Relaxed structures from a DFT study of interstitial H in amorphous In-Ga-Zn oxide (In:Ga:Zn = 3:1:1)

They can include metastable forms and reference structures, such as a clean host or a free molecule. Learned potentials proposed many of the starting structures, and made any amorphous part.

A periodic cell (Ga14HIn42O98Zn14, charge +1), relaxed in r2SCAN:
169
Lattice="12.9744 0 0 0 12.9744 0 0 0 12.9744" pbc="T T T"
Ga 11.968 4.238 -0.001
Ga 10.681 7.366 0.012
O 8.983 6.639 0.113
O 3.055 7.825 0.124
O 1.557 0.792 0.312
In 3.33 1.917 0.525
In 1.216 6.778 0.541
O 4.572 0.308 0.637
O 11.859 2.405 0.602
O 10.095 4.224 0.599
O 5.128 3.186 0.664
O 7.991 1.472 0.766
In 10.503 11.732 0.808
O 0.308 4.951 1.039
O 12.379 10.653 1.122
O 5.861 7.436 1.231
In 1.013 12.048 1.232
In 9.904 2.186 1.298
Zn 5.015 5.139 1.293
In 6.265 9.62 1.427
O 2.505 10.698 1.476
O 11.654 7.303 1.593
Zn 8.955 5.347 1.722
O 6.926 5.002 1.843
In 6.902 2.894 1.859
Zn 3.845 7.556 1.918
O 3.304 5.672 1.978
O 9.458 10.478 2.114
O 10.296 0.281 2.266
O 6.746 11.562 2.289
O 1.346 7.767 2.397
O 2.852 2.233 2.487
In 12.671 9.028 2.494
In 5.266 12.903 2.484
Zn 12.186 5.638 2.569
O 4.405 9.225 2.721
O 8.83 3.122 2.873
Zn 6.919 6.828 2.905
O 8.939 6.678 3.11
O 0.473 12.783 3.137
In 2.497 4.127 3.152
O 7.125 8.898 3.232
In 8.589 12.059 3.23
O 5.903 1.716 3.271
Ga 3.074 10.433 3.277
In 9.212 8.893 3.545
O 3.589 12.279 3.569
Zn 11.649 0.437 3.684
O 0.779 5.114 3.748
In 2.087 0.901 3.933
O 11.148 4.728 3.938
O 1.272 10.06 3.892
O 11.3 8.844 4.009
Zn 1.48 6.847 4.087
O 4.321 4.124 4.321
Zn 5.416 8.804 4.418
O 8.487 0.564 4.706
Ga 5.123 2.519 4.716
O 6.073 6.881 4.712
In 9.275 2.518 4.816
O 1.385 2.681 4.755
O 8.956 10.665 4.839
O 11.335 1.929 4.922
In 9.779 5.918 4.888
Ga 0.367 11.343 4.938
O 11.605 11.914 4.944
In 12.613 3.788 5.119
O 3.095 7.076 5.13
O 3.797 10.057 5.156
O 3.768 1.466 5.396
O 9.17 7.851 5.546
Zn 4.202 12.492 5.499
In 4.576 5.733 5.63
O 1.583 12.547 5.642
O 8.688 4.367 5.767
O 0.504 7.476 5.801
In 2.114 8.899 5.855
Zn 7.383 10.65 5.879
O 6.015 12.037 5.924
O 6.501 2.566 5.955
H 1.878 5.328 5.971
In 11.546 8.358 5.972
O 6.292 9.129 6.335
In 7.366 7.349 6.448
O 0.377 10.095 6.397
In 10.244 11.363 6.41
O 1.27 4.765 6.472
In 7.425 0.605 6.552
In 2.476 2.818 6.556
O 11.139 6.321 6.61
Ga 7.223 4.028 6.809
In 11.43 1.384 7.088
O 9.278 1.799 7.101
O 12.167 3.307 7.143
O 3.804 4.327 7.087
O 6.205 5.593 7.102
Zn 0.132 6.153 7.196
In 4.764 10.29 7.176
O 8.385 11.711 7.324
Ga 1.918 12.652 7.444
O 10.836 9.601 7.496
O 3.722 12.157 7.462
O 3.202 9.025 7.626
O 1.564 1.443 7.772
O 11.491 12.403 7.833
O 8.229 6.809 8.307
In 12.768 10.269 8.382
O 6.633 0.808 8.519
In 10.227 6.194 8.497
O 7.362 3.562 8.605
Ga 3.442 4.846 8.791
O 4.19 1.824 8.927
O 1.338 11.598 8.854
O 12.642 5.684 8.968
O 5.763 10.732 9.025
In 9.22 2.414 9.194
In 12.327 3.652 9.221
Ga 2.567 8.37 9.162
O 0.741 8.504 9.211
In 4.848 12.798 9.182
O 11.373 1.768 9.329
Ga 5.87 2.554 9.263
In 6.678 5.786 9.35
O 3.247 6.607 9.266
Zn 10.033 9.292 9.333
In 7.72 11.815 9.302
O 1.943 3.882 9.403
O 10.203 4.37 9.491
Zn 2.386 1.937 9.558
O 5 4.405 9.754
O 10.818 7.657 9.808
O 9.066 0.306 9.939
In 11.071 12.727 10.012
O 8.444 10.002 10.114
O 11.54 10.631 10.066
O 1.084 0.88 10.5
In 12.736 7.041 10.517
O 5.877 7.47 10.591
O 3.51 8.996 10.64
Ga 1.81 12.175 10.569
In 5.798 9.549 10.793
O 3.614 12.261 10.755
O 6.492 12.455 10.976
O 6.139 2.352 11.09
O 7.569 5.355 11.146
Ga 1.733 4.206 11.24
O 9.117 2.611 11.299
In 3.821 6.884 11.332
O 12.968 3.515 11.379
O 1.721 5.99 11.543
In 9.44 4.696 11.556
In 7.828 0.955 11.741
O 3.147 3.176 11.817
Ga 5.072 3.714 11.76
O 11.392 5.849 11.931
In 12.338 10.089 11.944
O 1.29 11.001 11.896
Ga 8.802 10.033 11.966
In 12.916 1.401 12.146
O 11.75 12.585 12.082
O 0.113 8.17 12.248
Zn 5.009 12.214 12.172
O 5.016 5.501 12.306
O 10.416 9.169 12.413
O 8.972 11.799 12.412
In 6.967 6.881 12.475
O 7.297 9.12 12.491
In 2.929 9.833 12.582
O 4.982 10.297 12.66

A periodic cell (Ga14HIn42O98Zn14, charge +1), relaxed in HSE06:
169
Lattice="12.9744 0 0 0 12.9744 0 0 0 12.9744" pbc="T T T"
O 8.971 6.724 0.144
O 3.003 7.832 0.134
O 1.532 0.801 0.343
In 3.314 1.919 0.545
In 1.129 6.831 0.52
O 4.539 0.303 0.649
O 11.821 2.415 0.559
O 10.061 4.232 0.575
O 8.008 1.512 0.741
O 5.132 3.174 0.676
In 10.5 11.73 0.817
O 0.266 4.986 1.004
O 12.379 10.666 1.123
O 5.877 7.45 1.2
In 9.905 2.194 1.318
Zn 5.043 5.133 1.281
In 1.018 12.052 1.259
In 6.259 9.624 1.417
O 2.502 10.707 1.485
O 11.667 7.332 1.557
Zn 8.928 5.399 1.67
In 6.909 2.886 1.863
O 6.934 4.985 1.871
Zn 3.839 7.556 1.903
O 3.372 5.675 2.037
O 9.471 10.477 2.132
O 10.297 0.274 2.267
O 6.744 11.564 2.29
O 1.297 7.757 2.404
O 2.836 2.261 2.492
In 12.655 9.05 2.515
In 5.261 12.896 2.477
Zn 12.187 5.649 2.556
O 4.402 9.228 2.707
O 8.829 3.074 2.891
Zn 6.904 6.831 2.905
O 8.926 6.676 3.118
O 0.494 12.817 3.133
In 2.527 4.15 3.172
O 7.123 8.9 3.215
In 8.588 12.033 3.24
O 5.892 1.71 3.258
Ga 3.071 10.428 3.288
In 9.198 8.883 3.538
O 3.608 12.271 3.585
Zn 11.658 0.412 3.694
O 0.788 5.1 3.724
In 2.1 0.92 3.932
O 11.168 4.753 3.946
O 1.262 10.072 3.879
O 11.273 8.81 4.003
Zn 1.416 6.852 4.111
O 4.331 4.114 4.35
Zn 5.424 8.825 4.411
O 8.473 0.528 4.716
Ga 5.132 2.507 4.717
O 6.032 6.896 4.714
In 9.257 2.473 4.82
O 1.384 2.685 4.762
O 8.968 10.646 4.849
O 11.317 1.923 4.921
In 9.736 5.864 4.868
O 11.644 11.874 4.94
Ga 0.418 11.35 4.966
In 12.617 3.783 5.103
O 3.006 7 5.215
O 3.796 10.005 5.154
O 3.769 1.477 5.394
O 9.152 7.803 5.547
Zn 4.206 12.513 5.518
In 4.559 5.725 5.636
O 1.603 12.601 5.632
O 8.666 4.326 5.748
O 0.435 7.534 5.825
In 2.133 8.867 5.9
Zn 7.41 10.647 5.917
O 6.504 2.533 5.957
H 1.881 5.371 5.987
In 11.429 8.279 5.955
O 6.012 12.014 5.958
O 6.311 9.128 6.347
O 1.259 4.79 6.447
In 7.335 7.333 6.441
In 10.27 11.367 6.4
In 2.459 2.83 6.547
O 0.573 10.195 6.459
In 7.426 0.583 6.564
O 11.092 6.268 6.616
Ga 7.211 4.001 6.809
In 11.414 1.403 7.078
O 9.27 1.795 7.097
O 12.201 3.289 7.132
O 3.776 4.328 7.098
O 6.196 5.567 7.076
Zn 0.101 6.146 7.186
In 4.779 10.282 7.175
O 8.415 11.711 7.332
O 10.912 9.615 7.449
Ga 1.919 12.642 7.441
O 3.721 12.127 7.467
O 3.27 8.972 7.643
O 1.62 1.441 7.78
O 11.474 12.44 7.805
O 8.188 6.782 8.288
In 12.836 10.225 8.377
O 6.64 0.78 8.523
In 10.174 6.177 8.489
O 7.362 3.54 8.599
Ga 3.456 4.833 8.809
O 1.325 11.632 8.872
O 4.221 1.802 8.972
O 12.666 5.662 8.972
O 5.77 10.723 9.04
In 9.222 2.396 9.177
In 12.312 3.651 9.211
Ga 2.608 8.339 9.175
O 0.786 8.476 9.199
In 4.85 12.782 9.173
O 11.373 1.773 9.319
Ga 5.886 2.542 9.288
O 3.271 6.585 9.314
Zn 10.092 9.326 9.315
In 7.724 11.823 9.306
O 1.971 3.881 9.432
In 6.657 5.786 9.358
O 10.2 4.361 9.464
Zn 2.401 1.941 9.56
O 10.836 7.655 9.721
O 5.022 4.398 9.751
O 9.085 0.296 9.938
O 11.596 10.637 10.03
In 11.087 12.723 9.974
O 8.514 10.047 10.091
O 1.118 0.89 10.54
In 12.718 7.04 10.481
O 5.862 7.477 10.602
Ga 1.822 12.179 10.58
O 3.511 8.981 10.669
O 3.627 12.24 10.743
In 5.739 9.548 10.798
O 6.512 12.47 10.985
O 6.154 2.368 11.109
O 7.628 5.439 11.121
O 9.093 2.615 11.253
Ga 1.72 4.213 11.254
O 12.958 3.516 11.371
In 3.806 6.869 11.376
In 9.437 4.668 11.527
O 1.71 5.993 11.566
In 7.846 0.956 11.738
Ga 5.057 3.698 11.781
O 3.135 3.194 11.859
O 11.346 5.857 11.902
Ga 8.799 10.066 11.942
In 12.337 10.123 11.936
O 1.302 10.992 11.896
O 11.749 12.577 12.047
In 12.912 1.392 12.151
O 0.055 8.177 12.197
Zn 5.014 12.234 12.169
O 5.033 5.492 12.295
In 6.987 6.936 12.445
O 10.416 9.202 12.379
O 8.972 11.813 12.441
O 7.281 9.167 12.453
In 2.928 9.841 12.603
O 4.967 10.31 12.667
Ga 11.941 4.248 12.946
Ga 10.679 7.398 12.963

A periodic cell (Ga14In42O98Zn14), relaxed in r2SCAN:
168
Lattice="12.9744 0 0 0 12.9744 0 0 0 12.9744" pbc="T T T"
O 9.061 6.704 0.036
O 2.962 7.842 0.143
O 1.545 0.808 0.311
In 3.332 1.947 0.505
O 11.809 2.379 0.524
In 1.102 6.792 0.531
O 4.587 0.346 0.61
O 10.082 4.237 0.59
O 5.125 3.24 0.667
O 7.96 1.494 0.761
In 10.508 11.705 0.817
O 0.296 4.91 0.969
O 12.394 10.628 1.131
O 5.898 7.436 1.197
In 0.993 12.06 1.225
In 9.878 2.195 1.294
Zn 5.044 5.267 1.281
In 6.223 9.59 1.444
O 11.733 7.286 1.547
O 2.508 10.734 1.471
Zn 8.974 5.441 1.645
O 6.968 5.039 1.809
In 6.889 2.94 1.856
O 3.318 5.655 1.996
Zn 3.516 7.586 2.084
O 9.441 10.476 2.12
O 10.29 0.279 2.25
O 6.721 11.561 2.288
O 1.388 7.712 2.447
O 2.899 2.219 2.473
Zn 12.141 5.589 2.518
In 12.724 9.006 2.528
In 5.284 12.955 2.46
O 4.361 9.209 2.718
O 8.809 3.097 2.877
Zn 6.906 6.837 2.904
In 2.468 4.106 3.134
O 8.95 6.712 3.08
O 0.455 12.771 3.136
In 8.572 12.066 3.221
O 5.895 1.758 3.279
O 7.092 8.898 3.258
Ga 3.091 10.482 3.272
In 9.198 8.894 3.55
O 3.608 12.314 3.541
O 0.728 5.113 3.613
Zn 11.634 0.461 3.68
In 2.091 0.896 3.907
O 11.111 4.7 3.911
O 1.282 10.083 3.876
O 11.308 8.815 4.003
Zn 1.499 6.694 4.252
O 4.26 4.132 4.354
Zn 5.339 8.73 4.425
O 1.313 2.648 4.629
O 8.472 0.567 4.699
Ga 5.087 2.537 4.73
O 6.063 6.825 4.714
In 9.264 2.533 4.819
O 8.939 10.664 4.827
O 11.313 1.933 4.919
In 9.774 5.922 4.864
Ga 0.353 11.372 4.91
O 11.584 11.918 4.925
O 3.221 7.266 4.956
In 12.621 3.841 5.123
O 3.794 10.148 5.153
O 3.725 1.491 5.398
O 9.152 7.842 5.537
Zn 4.197 12.525 5.494
In 4.475 5.758 5.649
O 1.587 12.546 5.625
O 8.659 4.388 5.762
O 0.573 7.502 5.837
In 2.127 8.959 5.815
Zn 7.357 10.638 5.852
O 6.006 12.043 5.925
O 6.479 2.577 5.957
In 11.601 8.338 5.969
O 1.279 4.739 6.241
O 6.262 9.118 6.318
In 7.347 7.335 6.43
O 0.359 10.11 6.363
In 10.232 11.342 6.394
In 7.413 0.613 6.544
In 2.374 2.963 6.459
O 11.182 6.309 6.545
Ga 7.184 4.053 6.803
In 11.408 1.376 7.067
O 9.257 1.795 7.097
O 12.079 3.305 7.146
O 3.833 4.33 7.112
O 6.172 5.618 7.122
Zn 0.283 6.032 7.127
In 4.766 10.32 7.164
O 8.373 11.704 7.305
Ga 1.931 12.716 7.419
O 10.844 9.586 7.474
O 3.725 12.188 7.469
O 3.209 9.034 7.605
O 1.568 1.506 7.714
O 11.47 12.398 7.813
O 8.25 6.796 8.28
In 10.263 6.188 8.425
In 12.773 10.296 8.352
O 6.63 0.813 8.516
O 7.353 3.571 8.597
Ga 3.456 4.862 8.798
O 1.335 11.637 8.815
O 12.643 5.688 8.896
O 4.197 1.816 8.995
O 5.765 10.738 9.018
Ga 2.583 8.386 9.15
In 9.217 2.428 9.18
In 12.316 3.652 9.195
O 0.761 8.557 9.238
In 4.849 12.804 9.198
O 11.371 1.753 9.34
Ga 5.867 2.573 9.276
In 6.682 5.808 9.343
O 3.247 6.624 9.282
Zn 10.035 9.282 9.312
In 7.714 11.831 9.281
O 1.945 3.919 9.402
Zn 2.365 1.976 9.493
O 10.202 4.38 9.46
O 5.008 4.415 9.766
O 10.814 7.641 9.778
O 9.055 0.318 9.933
O 11.537 10.635 10.028
In 11.051 12.721 9.997
O 8.468 10.034 10.096
In 12.748 7.032 10.446
O 1.126 0.88 10.484
Ga 1.825 12.166 10.541
O 5.883 7.492 10.579
O 3.516 9.005 10.646
In 5.79 9.565 10.791
O 3.624 12.194 10.757
O 6.494 12.46 10.972
O 6.146 2.374 11.103
O 7.565 5.373 11.147
Ga 1.718 4.233 11.238
O 9.109 2.637 11.281
O 12.97 3.496 11.336
In 3.797 6.912 11.363
In 9.447 4.729 11.525
O 1.671 6.027 11.523
In 7.823 0.977 11.736
O 3.139 3.225 11.826
Ga 5.075 3.747 11.769
O 11.404 5.813 11.871
In 12.327 10.129 11.918
O 1.292 10.985 11.866
Ga 8.79 10.085 11.951
In 12.919 1.386 12.103
O 11.775 12.54 12.066
O 12.895 8.134 12.229
Zn 5.02 12.214 12.177
O 5.007 5.536 12.289
O 10.406 9.248 12.413
O 8.974 11.845 12.42
In 7.008 6.931 12.452
O 7.291 9.166 12.467
In 2.937 9.852 12.589
O 4.979 10.303 12.674
Ga 11.944 4.212 12.918
Ga 10.786 7.418 12.902

A periodic cell (Ga14HIn42O98Zn14, charge -1), relaxed in r2SCAN:
169
Lattice="12.9744 0 0 0 12.9744 0 0 0 12.9744" pbc="T T T"
O 9.007 6.697 0.004
O 3.02 7.787 0.099
O 1.49 0.849 0.443
In 1.112 6.903 0.426
O 4.469 0.446 0.494
O 10.065 4.251 0.538
O 8.031 1.586 0.627
In 3.215 2.09 0.647
O 11.884 2.468 0.668
O 5.157 3.212 0.668
In 10.396 11.74 0.81
O 0.199 5.126 1.017
O 12.288 10.682 1.131
In 0.956 12.043 1.239
In 9.926 2.22 1.311
O 5.914 7.514 1.251
H 2.068 3.603 1.356
Zn 5.034 5.108 1.386
O 2.382 10.611 1.406
In 6.261 9.68 1.475
Zn 9.003 5.469 1.623
O 11.55 7.404 1.581
In 6.965 2.943 1.807
O 7.006 5.044 1.786
Zn 3.914 7.526 1.835
O 9.359 10.484 2.143
O 10.229 0.287 2.261
O 6.611 11.682 2.254
In 5.094 0.102 2.371
O 1.195 7.67 2.391
O 3.643 5.719 2.537
In 12.603 9.041 2.511
Zn 12.265 5.786 2.61
O 4.365 9.222 2.692
O 3.376 1.916 2.755
O 8.845 3.078 2.9
Zn 6.92 6.868 2.896
In 2.526 3.952 3.11
O 8.936 6.734 3.058
O 6.118 1.676 3.245
Ga 3.028 10.397 3.178
O 0.441 12.769 3.181
O 7.071 8.962 3.308
In 8.446 12.05 3.254
O 3.542 12.186 3.452
In 9.188 8.893 3.612
Zn 11.568 0.433 3.681
O 11.168 4.805 3.856
O 0.88 5.097 3.858
O 1.244 10.042 3.863
In 2.12 0.809 4.006
Zn 1.708 6.799 4.049
O 11.306 8.798 4.099
Zn 5.26 8.707 4.423
Ga 5.166 2.342 4.649
O 6.013 6.767 4.637
O 4.113 3.878 4.717
O 8.536 0.484 4.788
O 1.448 2.669 4.758
In 9.744 5.937 4.844
O 11.272 1.968 4.894
In 9.115 2.515 4.877
O 3.305 7.456 4.917
O 8.929 10.661 4.859
Ga 0.327 11.345 4.893
O 11.575 11.925 4.945
In 12.586 3.748 4.985
O 3.79 10.192 5.175
O 3.899 1.231 5.416
Zn 4.238 12.241 5.39
In 4.352 5.784 5.524
O 9.004 7.813 5.537
O 1.584 12.466 5.656
O 6.623 2.506 5.814
O 8.559 4.443 5.761
In 2.135 9.001 5.835
O 0.73 7.368 5.9
Zn 7.383 10.496 5.913
O 6.053 11.914 5.927
In 11.775 8.273 6.034
O 6.206 9.031 6.343
O 0.318 10.047 6.345
In 2.806 2.834 6.449
In 7.228 7.214 6.38
In 10.211 11.358 6.404
O 11.119 6.314 6.459
In 7.372 0.523 6.571
Ga 7.029 4.043 6.758
O 2.604 5.029 6.848
In 11.454 1.451 7.044
O 12.406 3.345 7.034
O 5.914 5.559 7.044
O 9.289 1.846 7.07
In 4.799 10.269 7.231
Zn 0.967 6.032 7.268
O 10.856 9.589 7.448
O 8.364 11.674 7.378
Ga 2.025 12.686 7.425
O 3.786 12.128 7.516
O 3.155 9.109 7.642
O 1.727 1.489 7.656
O 4.39 3.348 7.8
O 11.462 12.45 7.805
O 8.113 6.646 8.21
In 10.174 6.232 8.283
In 12.725 10.399 8.341
O 6.437 0.823 8.438
O 7.22 3.599 8.548
Ga 3.392 4.796 8.628
O 12.797 5.75 8.761
O 1.327 11.669 8.816
Ga 5.572 2.486 9.08
In 9.175 2.562 9.084
In 12.389 3.739 9.135
O 2.996 6.61 9.141
Ga 2.494 8.401 9.146
O 5.799 10.675 9.094
O 11.382 1.862 9.215
O 0.679 8.651 9.236
In 6.6 5.698 9.35
Zn 10.054 9.316 9.277
In 4.804 12.634 9.334
O 1.845 3.858 9.393
O 10.266 4.458 9.357
In 7.725 11.825 9.369
Zn 2.275 1.935 9.493
O 4.077 1.502 9.736
O 10.767 7.619 9.682
O 8.999 0.425 9.881
O 4.732 4.81 9.986
O 11.479 10.727 10.028
In 11.016 12.844 10.001
O 8.461 9.99 10.068
In 12.699 7.054 10.374
O 1.033 0.845 10.534
O 5.842 7.444 10.574
O 3.485 8.904 10.639
Ga 1.785 12.156 10.573
In 5.734 9.489 10.844
O 3.549 11.81 10.845
O 6.172 2.631 10.911
O 6.458 12.564 10.979
O 7.551 5.377 11.137
O 9.156 2.741 11.168
Ga 1.701 4.227 11.221
In 3.799 6.748 11.191
O 12.927 3.534 11.387
In 9.464 4.811 11.468
O 1.641 6.024 11.483
In 7.697 1.241 11.592
Ga 5.013 3.803 11.753
O 11.385 5.874 11.844
O 3.122 3.301 11.883
Ga 8.766 10.012 11.918
In 12.254 10.153 11.908
O 1.188 11.003 11.9
O 11.667 12.681 12.074
In 12.906 1.438 12.189
O 12.907 8.176 12.162
Zn 4.99 12.204 12.203
O 8.954 11.763 12.348
O 10.385 9.198 12.35
O 4.993 5.576 12.46
In 6.926 6.874 12.478
O 7.263 9.124 12.462
In 2.913 9.841 12.496
O 4.97 10.293 12.713
Ga 10.722 7.42 12.905
Ga 11.937 4.283 12.968

A periodic cell (Ga14HIn42O98Zn14, charge -1), relaxed in HSE06:
169
Lattice="12.9744 0 0 0 12.9744 0 0 0 12.9744" pbc="T T T"
O 8.966 6.705 0.031
O 3.004 7.789 0.126
In 1.099 6.904 0.415
O 4.441 0.422 0.516
O 1.467 0.85 0.463
O 10.052 4.252 0.52
O 8.038 1.617 0.593
O 11.86 2.47 0.633
In 3.208 2.078 0.656
O 5.16 3.192 0.655
In 10.405 11.734 0.829
O 0.171 5.143 1.002
O 12.296 10.684 1.123
O 5.93 7.514 1.236
In 9.924 2.215 1.299
H 2.075 3.619 1.347
In 0.961 12.045 1.258
Zn 5.045 5.088 1.371
O 2.379 10.619 1.413
In 6.255 9.675 1.462
Zn 8.972 5.459 1.624
O 11.51 7.428 1.565
In 6.963 2.924 1.804
O 6.993 5.011 1.831
Zn 3.939 7.51 1.837
O 9.412 10.487 2.194
O 10.245 0.29 2.252
O 6.629 11.673 2.253
In 5.106 0.074 2.369
O 1.093 7.618 2.405
O 3.663 5.704 2.533
In 12.558 9.037 2.51
Zn 12.284 5.812 2.614
O 4.364 9.225 2.685
O 3.343 1.922 2.757
O 8.85 3.045 2.888
Zn 6.927 6.872 2.898
In 2.532 3.95 3.103
O 8.936 6.724 3.072
O 6.085 1.674 3.223
Ga 3.028 10.396 3.182
O 0.461 12.762 3.193
O 7.081 8.973 3.282
In 8.453 12.021 3.275
O 3.563 12.179 3.464
In 9.18 8.884 3.638
Zn 11.575 0.416 3.69
O 11.199 4.84 3.89
O 0.902 5.062 3.871
O 1.251 10.03 3.863
In 2.13 0.808 4.019
Zn 1.667 6.792 4.071
O 11.299 8.774 4.116
Zn 5.279 8.742 4.418
Ga 5.161 2.338 4.643
O 5.982 6.809 4.628
O 4.112 3.874 4.712
O 8.524 0.482 4.777
O 1.447 2.65 4.781
O 11.266 1.965 4.897
In 9.12 2.502 4.861
In 9.743 5.936 4.855
O 3.27 7.432 4.923
O 8.932 10.655 4.887
Ga 0.349 11.336 4.899
In 12.595 3.729 4.981
O 11.594 11.905 4.951
O 3.805 10.17 5.185
O 3.902 1.231 5.413
Zn 4.248 12.235 5.403
In 4.348 5.78 5.492
O 8.96 7.791 5.534
O 8.564 4.421 5.733
O 1.605 12.456 5.658
O 6.618 2.496 5.803
In 2.15 8.987 5.846
O 0.724 7.369 5.928
O 6.063 11.921 5.943
In 11.79 8.274 6.046
Zn 7.401 10.511 5.973
In 2.815 2.836 6.447
In 7.193 7.215 6.372
O 6.216 9.045 6.371
O 0.351 10.044 6.352
In 10.227 11.366 6.409
O 11.078 6.352 6.488
In 7.375 0.525 6.567
Ga 7.033 4.035 6.737
O 2.617 5.024 6.854
In 11.431 1.473 7.049
O 12.396 3.346 7.031
O 5.912 5.542 6.991
O 9.283 1.856 7.067
In 4.798 10.257 7.249
Zn 0.99 6.033 7.294
O 10.888 9.611 7.437
O 8.384 11.698 7.392
Ga 2.039 12.687 7.424
O 3.794 12.108 7.521
O 1.765 1.487 7.656
O 3.161 9.098 7.654
O 4.389 3.343 7.8
O 11.449 12.482 7.799
O 8.066 6.638 8.198
In 10.113 6.245 8.285
In 12.756 10.391 8.34
O 6.448 0.823 8.431
O 7.221 3.605 8.527
Ga 3.394 4.79 8.629
O 12.835 5.739 8.797
O 1.324 11.687 8.814
Ga 5.575 2.487 9.066
In 9.175 2.573 9.069
In 12.369 3.753 9.129
O 5.804 10.675 9.11
O 11.376 1.877 9.214
O 3.002 6.607 9.155
Ga 2.498 8.39 9.157
O 0.684 8.64 9.219
O 10.259 4.473 9.339
In 6.587 5.684 9.347
Zn 10.088 9.344 9.273
In 4.818 12.638 9.321
O 1.863 3.854 9.401
In 7.731 11.842 9.379
Zn 2.293 1.935 9.496
O 10.763 7.624 9.645
O 4.098 1.495 9.726
O 9.007 0.43 9.894
O 4.739 4.814 9.975
O 11.52 10.739 10.021
In 11.017 12.85 9.99
O 8.502 10.031 10.058
In 12.669 7.069 10.365
O 1.065 0.847 10.558
O 5.817 7.455 10.582
Ga 1.794 12.152 10.573
O 3.467 8.896 10.661
In 5.694 9.491 10.849
O 3.563 11.819 10.819
O 6.17 2.657 10.894
O 6.467 12.591 10.98
O 9.126 2.767 11.131
O 7.583 5.439 11.106
Ga 1.699 4.22 11.221
In 3.789 6.741 11.203
O 12.922 3.541 11.382
In 9.456 4.81 11.462
O 1.675 6.008 11.511
In 7.682 1.279 11.57
Ga 4.993 3.793 11.751
O 11.352 5.894 11.839
O 3.115 3.284 11.89
Ga 8.774 10.01 11.906
In 12.266 10.149 11.904
O 1.203 10.993 11.895
O 11.667 12.696 12.047
O 12.955 8.188 12.126
In 12.909 1.435 12.185
Zn 4.979 12.218 12.187
O 10.396 9.181 12.314
O 5.001 5.569 12.446
O 7.252 9.143 12.435
O 8.973 11.736 12.388
In 6.918 6.899 12.451
In 2.903 9.828 12.52
O 4.954 10.297 12.711
Ga 10.671 7.414 12.912
Ga 11.924 4.286 12.958
